Relaxed point defects in Zr6C5N (C2/m)

Each is one defect in a periodic cell, named by the atoms that it adds and removes. Nearby atoms may have rearranged, and its site needn't be the most stable one. Unless it was free, the lattice is the bulk crystal's, which may come from another functional.

One N vacancy (C25N4Zr30), relaxed in r2SCAN:
59
Lattice="-7.6589 0 5.4162 6.7043 4.9769 5.4187 13.4085 19.9077 10.8374" pbc="T T T"
Zr 0.954 1.671 1.357
C -0.957 1.653 2.709
C 1.908 3.32 2.711
Zr -2.868 1.671 4.06
Zr 0.042 3.253 4.124
Zr 2.857 4.977 4.056
C -4.786 1.655 5.417
C -1.913 3.32 5.412
C 0.964 4.977 5.418
C 3.844 6.656 5.435
C 6.704 8.297 5.424
Zr 4.749 8.23 6.712
Zr 7.732 9.954 6.722
Zr -3.818 3.305 6.781
Zr -0.961 4.977 6.755
Zr 1.911 6.623 6.787
N -2.87 4.977 8.13
N 2.865 4.977 8.122
C 0.004 6.642 8.131
C 2.882 8.297 8.125
C 8.613 11.611 8.13
Zr -1.905 6.624 9.47
Zr 0.95 8.282 9.472
Zr 3.763 9.954 9.533
Zr 6.746 11.678 9.543
Zr 9.584 13.285 9.468
C -0.959 4.977 10.828
C 1.918 9.954 10.835
C 4.791 11.611 10.831
C 7.651 13.252 10.819
C 10.531 14.931 10.837
C 13.408 16.588 10.843
Zr 11.453 16.655 12.13
Zr 2.886 11.626 12.199
Zr 5.741 13.284 12.201
Zr 8.638 14.931 12.199
Zr 14.363 18.236 12.195
Zr 11.501 19.908 12.19
C 3.832 13.265 13.539
N 6.706 14.931 13.541
C 9.587 16.587 13.543
C 12.452 18.255 13.546
N 15.334 19.908 13.552
Zr 4.797 14.931 14.916
Zr 7.654 16.603 14.89
Zr 10.541 18.236 14.897
Zr 7.667 19.908 14.91
Zr 13.403 19.908 14.902
Zr 16.288 21.553 14.886
C 14.355 21.587 16.238
C 8.622 18.253 16.254
C 11.499 19.908 16.261
C 17.253 23.205 16.273
Zr 9.578 19.908 17.598
Zr 12.445 21.555 17.619
Zr 15.32 23.239 17.624
C 10.536 21.573 18.958
C 13.413 23.219 18.969
Zr 11.504 23.238 20.307
